Relaxed structures: amorphous Y92Sr8 oxynitride with 48% N

A learned potential made each cell by melting and quenching, and DFT then relaxed it at 0 K.

A cell of the glass, with its volume free (N26O28Sr4Y42), relaxed in r2SCAN+rVV10:
100
Lattice="11.8165 0 0 0 11.8165 0 0 0 11.8165" pbc="T T T"
Y 5.431 7.813 0.035
O 11.448 4.436 0.437
N 1.136 10.262 0.385
O 4.482 1.311 0.473
O 3.28 7.51 0.683
N 10.787 7.323 0.795
Y 10.988 9.458 0.878
Y 5.955 11.166 0.937
N 6.282 3.842 0.976
O 8.589 5.295 1.07
Y 8.534 7.732 1.149
N 3.07 4.329 1.337
Y 8.548 2.803 1.373
O 7.271 1.04 1.492
Y 0.282 0.397 1.692
Y 1.132 3.458 1.666
N 7.723 9.799 1.693
N 10.246 1.512 2.031
Y 4.638 2.843 2.068
Y 10.422 5.642 2.19
N 5.703 6.994 2.254
Y 3.491 6.28 2.48
Sr 2.554 9.66 2.506
O 4.844 10.357 2.574
Y 8.797 11.614 2.744
Y 7.094 5.305 2.767
N 11.012 10.398 3.101
O 1.147 1.693 3.23
O 0.111 4.557 3.335
N 8.713 6.945 3.384
Y 6.582 8.787 3.426
O 8.768 3.626 3.504
O 2.331 7.653 3.79
Y 10.739 2.644 3.959
N 5.029 2.49 4.332
O 2.905 4.983 4.269
O 7.506 0.332 4.416
Y 10.078 8.621 4.504
Sr 5.031 11.654 4.568
Y 7.198 2.498 4.946
O 6.797 4.852 4.995
Y 1.045 5.897 5.063
O 5.333 9.317 5.102
Y 0.275 11.352 5.088
Sr 2.465 2.654 5.183
O 8.122 9.117 5.254
O 2.526 10.534 5.287
N 10.537 1.123 5.51
Y 4.658 5.038 5.462
Y 3.366 8.452 5.548
Y 8.485 6 5.651
O 10.733 6.722 5.681
O 11.11 9.755 6.197
Sr 8.726 11.381 6.427
N 0.594 4.123 6.512
O 1.378 0.886 6.745
N 4.892 6.958 6.773
O 9.169 4.065 6.898
N 1.846 7.144 6.899
Y 6.52 8.656 6.854
O 7.068 1.714 7.057
Y 11.474 2.068 7.243
N 3.933 4.059 7.202
Y 10.727 5.385 7.57
Y 2.709 11.179 7.594
N 7.861 6.848 7.678
Y 0.259 8.472 7.757
O 4.369 9.587 7.755
Y 5.062 2.363 7.926
Y 2.034 4.73 8.173
Y 5.974 5.627 8.262
Y 8.372 2.776 8.489
Y 3.512 7.628 8.474
N 7.569 10.032 8.532
N 4.01 0.645 8.96
N 10.26 1.146 9.014
O 10.71 7.174 8.967
N 1.541 9.891 8.991
N 6.363 3.553 9.321
O 11.476 4.338 9.324
Y 8.719 8.175 9.334
Y 5.467 10.721 9.349
O 2.798 3.587 9.95
N 4.977 6.51 10.049
N 1.868 6.681 10.012
Y 8.724 11.488 9.968
Y 0.153 11.303 10.156
N 10.179 10.04 10.64
O 6.709 0.054 10.718
Y 10.897 2.748 10.745
Y 2.911 1.627 10.755
Y 11.648 6.178 10.773
N 8.601 2.948 10.908
Y 2.357 8.919 10.997
Y 7.32 4.986 11.124
Y 3.34 5.354 11.114
O 7.6 7.294 11.054
O 4.636 9.724 11.145
Y 6.325 2.14 11.155
N 0.795 1.436 11.528

A cell of the glass, with its volume free (N26O28Sr4Y42), relaxed in r2SCAN+rVV10:
100
Lattice="11.7486 0 0 0 11.7486 0 0 0 11.7486" pbc="T T T"
Y 7.391 9.828 0.217
Y 3.816 1.578 0.362
N 8.834 8.037 0.403
N 6.021 1.154 0.594
O 3.725 3.789 0.588
N 6.512 5.473 0.553
Y 9.765 0.766 0.745
Y 7.317 3.216 0.719
N 0.335 3.27 0.858
Sr 4.264 8.192 0.938
Y 10.879 7.171 1.066
Y 1.817 4.877 1.233
Y 1.149 10.465 1.187
O 2.572 0.463 1.781
O 6.338 8.89 1.81
O 8.344 11.156 1.903
Y 7.454 6.974 2.068
O 11.626 8.891 2.123
N 8.802 2.34 2.238
Y 4.93 4.821 2.221
N 11.242 0.214 2.388
Y 10.391 3.993 2.372
N 2.714 9.215 2.622
Y 0.961 1.768 2.693
Y 6.755 0.895 2.791
N 11.621 6.05 2.948
Y 9.88 9.93 2.917
O 5.984 3.147 3.021
O 8.591 5.293 3.121
N 2.942 4.73 3.292
O 5.53 6.661 3.295
Y 3.221 11.084 3.701
Y 1.344 8.247 3.886
Y 9.863 1.278 4.195
N 11.318 3.125 4.174
N 8.755 8.327 4.21
Sr 6.357 9.157 4.164
N 5.359 11.5 4.369
O 1.968 0.976 4.542
Y 7.552 3.894 4.513
Y 1.207 4.95 4.579
Y 9.893 6.462 4.563
Sr 3.804 2.654 4.73
O 7.722 1.713 4.836
O 10.476 10.755 4.835
Y 4.391 6.406 5.144
N 1.972 9.864 5.528
O 5.879 4.825 5.788
N 2.212 6.676 5.852
Y 0.578 11.595 5.934
O 8.82 5.239 6.137
O 10.994 7.581 6.152
Y 9.554 9.334 6.241
Y 6.422 0.563 6.257
O 10.466 1.292 6.298
O 2.045 3.628 6.253
N 5.445 7.999 6.466
O 4.922 2.052 6.703
Y 3.999 9.714 6.68
O 8.021 10.856 6.81
Y 0.007 2.913 6.955
Y 7.251 6.632 6.968
Y 1.135 8.398 7.152
O 1.277 1.177 7.586
Y 2.324 5.187 7.747
Y 5.849 3.739 7.812
O 10.922 10.573 7.84
Y 9.391 0.52 8.007
O 7.558 1.882 8.017
O 5.204 11.101 7.984
Y 3.296 1.821 8.128
Y 10.442 6.436 8.162
N 0.274 4.756 8.304
N 8.619 8.049 8.262
N 2.993 8.888 8.484
Y 7.067 9.741 8.552
N 3.863 3.878 8.694
N 6.408 5.804 8.829
O 10.593 2.289 9.028
Y 4.768 7.454 9.016
N 11.713 7.956 9.083
Y 8.652 3.418 9.346
Sr 0.675 0.637 9.837
Y 10.249 9.503 9.77
Y 3.889 10.413 9.937
N 8.308 11.004 9.934
N 3.27 0.816 10.139
O 6.481 3.221 10.11
Y 6.747 1.006 10.195
N 9.579 5.26 10.176
Y 11.535 4.3 10.447
Y 1.733 7.773 10.392
N 5.769 9.063 10.356
Y 7.836 6.621 10.494
Y 4.805 4.709 10.616
N 3.542 6.535 10.576
O 8.62 2.091 11.047
O 11.262 10.869 11.287
O 2.451 9.567 11.393
O 0.628 6.173 11.616

A cell of the glass, with its volume free (N25O27Sr3Y41), relaxed in r2SCAN+rVV10:
96
Lattice="11.6985 0 0 0 11.6985 0 0 0 11.6985" pbc="T T T"
N 6.603 1.498 0.24
O 3.341 8.789 0.323
N 5.998 4.407 0.707
O 3.168 0.687 0.9
Y 1.322 1.861 1.021
N 2.082 3.989 1.027
N 9.136 10.628 1.116
Y 7.512 5.982 1.24
Y 2.396 10.493 1.494
N 9.433 7.23 1.577
Y 7.072 11.44 1.561
N 0.381 11.48 1.693
Y 4.133 4.624 1.792
Y 4.913 7.981 1.929
Y 10.825 8.898 1.902
Y 6.861 2.878 2.266
O 5.944 9.802 2.675
Y 10.115 0.167 2.867
Sr 1.142 5.141 2.959
O 6.529 6.955 3.009
O 8.378 4.37 3.151
N 3.423 6.53 3.151
N 8.063 1.106 3.306
N 5.116 3.569 3.452
Y 9.975 6.049 3.629
N 0.074 7.585 3.624
N 2.828 10.086 3.585
Y 7.801 8.632 3.678
O 9.756 9.971 3.849
Y 2.094 8.113 4.432
O 11.318 1.319 4.552
O 2.35 3.661 4.609
O 11.129 4.301 4.605
Y 1.371 11.526 4.711
Y 9.379 2.93 4.797
Sr 6.834 5.313 4.802
Y 4.831 10.136 4.763
Y 4.205 2.24 4.972
Y 3.749 5.189 4.997
N 8.923 7.199 5.191
Y 7.596 11.681 5.249
O 5.44 0.467 5.409
N 6.913 9.543 5.432
Y 10.671 8.758 5.451
O 0.921 9.758 5.844
Y 0.785 2.895 5.958
O 2.702 6.67 6.2
O 8.592 1.482 6.361
N 5.029 3.765 6.366
N 8.512 4.334 6.372
N 2.378 0.949 6.457
N 3.986 9.715 6.798
O 9.664 10.049 7.01
Y 9.327 6.223 7.137
O 11.215 7.323 7.219
Y 7.193 2.973 7.447
Y 7.538 9.262 7.54
Y 4.777 0.095 7.61
O 11.242 2.091 7.678
Y 3.96 7.706 7.703
Y 2.006 10.242 7.725
Y 9.866 0.42 7.894
O 1.582 3.898 7.872
O 6.912 11.308 7.854
Y 1.256 6.147 7.98
Y 4.203 3.848 8.435
O 5.854 8.16 8.742
Y 1.326 1.531 8.827
N 2.066 8.292 8.783
O 6.267 4.563 8.937
Y 10.711 9.035 8.851
O 0.248 11.172 8.877
O 5.594 1.837 8.997
O 8.48 2.147 9.179
N 8.848 7.649 9.155
O 3.29 5.705 9.262
Sr 10.368 3.494 9.61
O 3.851 11.169 9.557
Y 6.928 6.485 9.814
N 9.223 10.751 9.76
Y 7.412 0.378 9.918
O 3.079 2.549 9.904
N 0.358 5.898 10.12
Y 4.926 9.204 10.504
Y 1.867 4.302 10.589
Y 7.011 3.436 10.717
N 0.251 1.914 10.798
Y 1.622 7.766 10.827
Y 4.444 1.173 10.923
N 8.555 5.082 10.939
Y 10.164 6.594 11.057
N 11.365 8.848 11.226
O 6.461 10.5 11.172
Y 10.96 11.294 11.188
Y 8.309 9.197 11.283
N 6.332 7.681 11.692

A cell of the glass, with its volume free (N26O28Sr4Y42), relaxed in r2SCAN+rVV10:
100
Lattice="11.8448 0 0 0 11.8448 0 0 0 11.8448" pbc="T T T"
N 11.006 1.56 0.011
N 2.487 1.439 0.093
O 6.296 1.097 0.167
Y 3.929 3.21 0.447
Y 0.592 6.162 0.389
N 2.232 4.57 0.522
Y 5.534 8.82 0.516
N 8.086 4.005 0.74
Y 0.66 0.001 0.997
Y 9.713 8.3 1.123
Y 7.596 11.277 1.058
Y 4.229 0.088 1.349
Y 1.96 8.892 1.276
N 10.315 6.191 1.39
O 7.152 7.401 1.467
O 5.191 4.655 1.585
N 11.58 9.525 1.679
Y 10.008 2.147 1.878
Y 6.652 2.796 2.085
O 4.025 8.147 2.092
O 1.547 6.945 2.246
N 5.917 10.444 2.268
Y 3.546 5.95 2.366
O 8.144 1.108 2.513
O 4.57 1.994 2.467
N 2.562 10.942 2.474
O 8.744 9.931 2.59
Y 8.828 5.217 2.655
N 11.469 0.731 2.992
Y 7.233 8.401 3.407
Y 10.71 10.412 3.475
O 10.07 3.577 3.655
Y 4.021 9.602 3.927
O 6.709 3.691 4.038
Y 0.555 7.378 4.107
Y 1.694 0.362 4.168
Y 7.421 11.562 4.239
N 4.042 5.185 4.414
N 8.35 6.601 4.39
Y 4.403 2.985 4.471
O 5.584 8.01 4.905
O 2.345 8.256 4.917
Y 10.614 1.619 4.985
Y 6.223 5.605 5.064
O 2.548 2.011 5.229
N 11.099 8.901 5.233
O 5.591 10.934 5.208
O 8.168 9.644 5.364
Y 10.822 4.787 5.482
O 2.814 10.898 5.556
N 8.84 0.58 5.702
O 11.828 11.588 5.73
N 0.784 5.978 5.836
Y 9.307 7.667 6.041
Y 2.983 6.073 6.162
O 5.283 2.056 6.258
Y 1.173 9.606 6.286
N 11.351 3.002 6.53
Y 6.286 9.306 6.545
Y 9.864 10.724 6.662
Y 4.335 0.133 6.754
Sr 7.573 2.3 6.941
Y 1.651 2.537 7.18
N 6.108 4.945 7.182
N 10.137 5.843 7.371
O 7.684 7.928 7.641
O 2.81 4.269 7.734
Y 0.336 6.466 8.067
O 3.244 7.058 8.103
Y 4.791 3.284 8.22
Y 8.057 5.435 8.242
O 0.785 8.62 8.183
N 5.057 10.272 8.167
O 3.236 1.37 8.259
Y 10.777 3.616 8.61
Sr 5.565 6.975 8.711
O 6.282 1.486 8.937
N 9.933 10.381 8.874
N 8.707 3.479 9.146
O 0.523 1.988 9.218
Sr 3.146 8.966 9.505
Y 8.447 8.701 9.697
Y 10.905 0.424 9.895
Y 5.931 11.361 9.929
Y 2.58 0.344 10.108
Sr 2.991 5.667 10.138
N 11.747 4.983 10.171
N 7.767 6.409 10.196
Y 11.782 9.111 10.153
N 5.188 3.998 10.441
Y 7.123 2.729 10.569
N 0.762 11.089 10.621
O 10.106 7.913 10.894
O 4.82 7.236 10.989
Y 9.529 5.416 11.144
N 7.228 9.938 11.128
N 1.571 7.866 11.163
O 4.144 10.716 11.194
Y 0.814 3.01 11.269
Y 6.318 5.695 11.798

A cell of the glass, with its volume free (N25O27Sr3Y41), relaxed in r2SCAN+rVV10:
96
Lattice="11.6616 0 0 0 11.6616 0 0 0 11.6616" pbc="T T T"
O 4.087 4.332 0.039
O 1.196 5.517 0.065
Y 5.753 5.865 0.23
N 0.82 11.174 0.162
O 0.982 8.293 0.53
Y 7.898 11.583 0.667
Y 5.208 9.118 0.919
Y 10.873 0.928 1.01
N 2.967 1.779 0.974
Y 1.701 3.645 1.088
Y 5.101 2.548 1.264
Sr 9.081 4.004 1.259
O 11.297 2.986 1.456
N 9.323 10.132 1.633
Y 8.761 7.923 1.718
N 6.551 7.5 1.878
Y 11.563 9.614 1.929
Y 2.49 11.487 1.946
Sr 2.3 6.943 2.028
N 6.458 4.396 2.151
N 8.485 1.448 2.254
N 4.334 10.272 2.706
N 0.073 0.23 2.918
N 10.818 7.229 2.911
N 1.784 4.175 3.228
O 1.614 9.162 3.313
N 5.293 1.786 3.434
Y 6.009 6.24 3.46
Y 7.277 2.797 3.641
Y 9.329 11.403 3.673
Y 11.634 2.276 3.809
Y 11.576 5.341 3.847
Y 5.794 11.368 3.899
N 4.016 7.014 4.017
O 9.929 3.995 4.11
Y 3.339 2.747 4.198
Y 3.472 9.194 4.443
O 10.599 9.904 4.624
Y 0.144 8.213 4.845
N 1.813 1.5 5.177
N 10.147 1.271 5.266
O 7.704 10.853 5.252
Y 0.391 11.422 5.381
O 1.169 6.193 5.533
Y 3.338 5.848 5.731
N 4.742 10.926 5.799
O 7.201 2.9 5.855
O 4.244 3.816 5.928
Y 9.436 3.435 6.237
O 1.703 9.634 6.166
Y 8.702 7.393 6.573
N 10.783 7.63 6.823
Y 9.11 0.248 6.892
Y 5.598 1.541 6.857
O 4.958 6.587 7.026
Y 6.436 10.011 6.996
Y 6.244 4.747 7.194
N 8.397 5.344 7.173
O 11.435 3.829 7.284
Sr 1.906 2.609 7.457
Y 3.184 10.911 7.459
O 11.019 11.11 7.548
Y 0.273 5.948 7.656
Y 0.307 9.089 8.002
N 6.977 0.16 8.133
O 9.39 2.087 8.122
N 7.519 8.271 8.255
O 6.215 2.945 8.402
O 4.673 9.686 8.499
N 3.833 1.176 8.671
O 2.908 4.361 8.784
Y 5.402 7.56 8.949
O 1.673 10.625 9.116
N 1.38 7.412 9.214
Y 10.761 3.306 9.359
O 10.726 5.484 9.459
Y 7.783 1.926 9.596
Y 8.42 5.669 9.566
Y 4.577 3.297 9.724
N 6.094 5.476 9.666
O 0.598 1.825 9.826
O 10.678 9.249 9.849
Y 11.215 11.413 9.797
Y 5.41 11.291 9.948
Y 8.485 9.043 10.142
Y 2.737 5.919 10.283
O 8.855 3.66 10.512
Y 2.392 0.774 10.618
Y 2.276 9.176 10.723
O 9.362 0.562 10.805
Y 11.321 7.075 10.898
O 6.078 1.586 11.112
N 4.13 7.526 11.245
N 6.739 10.02 11.214
N 8.959 7.119 11.276
O 3.728 10.724 11.408

A cell of the glass, with its volume free (N26O28Sr4Y42), relaxed in r2SCAN+rVV10:
100
Lattice="11.9479 0 0 0 11.9479 0 0 0 11.9479" pbc="T T T"
Sr 5.191 9.612 0.115
N 11.762 6.466 0.192
Y 4.511 5.473 0.252
Y 1.715 7.695 0.5
O 7.035 11.19 0.464
N 10.211 2.942 0.692
O 8.072 5.458 0.731
Y 2.535 2.18 0.806
N 0.944 0.423 0.997
O 5.361 7.344 1.142
N 2.855 9.604 1.093
N 7.337 2.13 1.266
Y 0.04 4.285 1.323
N 4.322 0.722 1.371
Y 9.801 6.739 1.383
N 4.119 3.721 1.49
Y 7.985 0.12 2.156
N 2.254 6.46 2.45
Y 2.994 11.253 2.532
Y 5.487 2.311 2.615
Y 8.925 3.369 2.605
Y 6.907 6.475 2.592
Y 11.767 0.77 2.815
N 1.204 2.908 2.786
Y 3.93 7.908 2.812
N 10.885 5.146 3.22
N 8.771 7.557 3.216
O 9.87 11.366 3.191
Y 3.079 4.411 3.36
N 7.678 4.734 3.752
O 0.014 8.688 3.837
O 10.145 2.111 3.945
Y 0.665 6.644 3.923
N 6.831 0.532 4.035
N 5.121 6.539 4.127
O 1.262 11.643 4.128
Y 9.803 9.179 4.18
N 3.747 9.656 4.304
Y 11.776 3.581 4.58
N 4.668 3.214 4.741
Y 9.282 5.868 4.877
Y 1.596 9.563 5.059
Y 9.031 0.481 5.21
O 1.789 4.677 5.228
Y 5.932 10.367 5.179
Y 6.134 4.926 5.326
O 8.37 10.329 5.407
Y 5.883 1.586 5.788
O 1.69 7.545 5.936
Y 1.037 0.544 6.128
Y 4.322 7.498 6.118
O 9.659 7.736 6.131
N 10.94 4.813 6.369
O 10.907 0.926 6.475
O 7.885 1.729 6.713
Y 3.439 3.652 6.668
N 6.143 8.743 6.7
O 7.941 5.063 6.853
Y 0.891 5.716 7.028
N 5.398 11.639 6.984
O 0.826 10.522 7.127
N 4.782 5.427 7.192
Y 8.3 9.086 7.238
N 2.345 1.754 7.304
Sr 9.75 2.982 7.591
O 5.181 2.49 7.882
Y 9.706 6.2 7.997
N 3.535 8.238 8.257
Y 3.993 0.733 8.432
Y 1.425 8.659 8.385
Y 7.17 0.574 8.478
Y 5.272 9.591 8.508
N 8.805 11.04 8.469
Y 10.892 11.656 8.483
Y 6.572 4.216 8.573
O 2.107 4.576 8.555
N 11.921 6.831 8.734
Y 3.937 6.176 9.105
O 8.854 7.859 9.075
O 11.262 1.797 9.208
Y 1.425 2.477 9.235
O 8.654 4.904 9.609
O 5.522 11.637 9.878
O 7.278 2.214 10.006
O 2.525 0.787 10.221
O 6.36 8.694 10.192
N 5.704 5.37 10.287
Y 0.82 5.443 10.389
Sr 10.874 8.379 10.496
O 1.273 8.972 10.534
O 11.35 11.178 10.561
Y 7.526 6.841 10.656
Sr 8.317 10.108 10.754
O 2.761 6.263 11.096
N 1.001 3.303 11.322
Y 1.647 10.974 11.377
Y 11.397 1.502 11.458
Y 8.329 3.555 11.483
Y 5.934 1.007 11.683
O 8.939 8.098 11.902
